Relaxed point defects in GaAgO2 (P-4m2)

Each is one defect in a periodic cell, named by the atoms that it adds and removes. Nearby atoms may have rearranged, and its site needn't be the most stable one. Unless it was free, the lattice is the bulk crystal's, which may come from another functional.

One Ga vacancy (Ag16Ga15O32, net moment 3 μB), relaxed in r2SCAN:
63
Lattice="-6.163 -6.163 5.642 -6.163 6.163 5.642 -24.6518 0 11.2839" pbc="T T T"
Ag -4.603 -1.56 2.821
Ag -4.603 1.56 2.821
O -7.722 0 4.581
Ga -9.24 -3.086 5.642
Ga -12.326 0 5.642
Ga -6.163 0 5.59
Ga -9.24 3.086 5.642
Ga -9.228 0 5.664
O -9.213 -4.633 6.674
O -12.326 -1.555 6.663
O -9.24 -1.55 6.676
O -12.326 1.555 6.663
O -9.24 1.55 6.676
O -9.213 4.633 6.674
Ag -13.886 -4.603 8.463
Ag -17.001 -1.488 8.463
Ag -13.8 -1.495 8.493
Ag -10.852 -1.495 8.493
Ag -17.001 1.488 8.463
Ag -13.8 1.495 8.493
Ag -10.852 1.495 8.493
Ag -13.886 4.603 8.463
O -14.07 0 9.995
O -16.939 -3.077 10.25
O -13.855 -3.05 10.252
O -20.002 0 10.3
O -16.976 0 10.3
O -16.939 3.077 10.25
O -13.855 3.05 10.252
Ga -21.575 -3.077 11.284
Ga -18.489 -3.065 11.262
Ga -21.607 0 11.254
Ga -18.489 0 11.336
Ga -15.371 0 11.254
Ga -21.575 3.077 11.284
Ga -18.489 3.065 11.262
O -21.575 -4.613 12.318
O -18.489 -1.559 12.345
O -21.601 -1.53 12.316
O -21.601 1.53 12.316
O -18.489 1.559 12.345
O -21.575 4.613 12.318
O -24.652 -1.744 12.573
O -24.652 1.744 12.573
Ag -26.14 -4.675 14.105
Ag -26.146 -1.474 14.075
Ag -23.157 -1.474 14.075
Ag -26.146 1.474 14.075
Ag -23.157 1.474 14.075
Ag -26.14 4.675 14.105
O -29.285 -3.112 15.894
O -26.202 -3.086 15.892
O -29.255 0 15.865
O -26.207 0 15.905
O -23.097 0 15.905
O -29.285 3.112 15.894
O -26.202 3.086 15.892
Ga -27.75 0 16.948
Ga -30.815 -3.118 16.956
Ga -30.815 3.118 16.956
O -30.815 -1.513 17.91
O -30.815 1.513 17.91
O -35.234 0 21.279
